Relaxed surfaces of TeMgO3 (P6322)

Miller indices refer to the conventional cell with roughly a = 5.2 Å, c = 12.8 Å. A slab's termination, or an adsorbate's site, needn't be the most stable one. Unless it was free, the lattice is the bulk crystal's, which may come from another functional.

A (0001) slab (4 Mg, 12 O and 4 Te atoms), relaxed in r2SCAN+rVV10:
20
Lattice="5.1087 0 0 -2.5543 4.4243 0 0 0 24.7525" pbc="T T F"
Te 2.554 1.475 7.154
O 1.716 0.024 7.976
O 4.23 1.474 7.976
O 1.717 2.926 7.976
Mg 0 0 9.129
Mg 0 2.95 9.127
O 3.392 0.022 10.281
O 0.877 1.476 10.281
O 3.394 2.927 10.281
Te 2.554 1.475 11.106
Te 0 2.95 13.646
O 0.839 1.497 14.471
O -1.677 2.949 14.471
O 0.838 4.402 14.471
Mg 0 0 15.623
Mg 2.554 1.475 15.626
O -0.838 1.498 16.777
O 1.676 2.95 16.777
O -0.838 4.401 16.777
Te 0 2.95 17.598
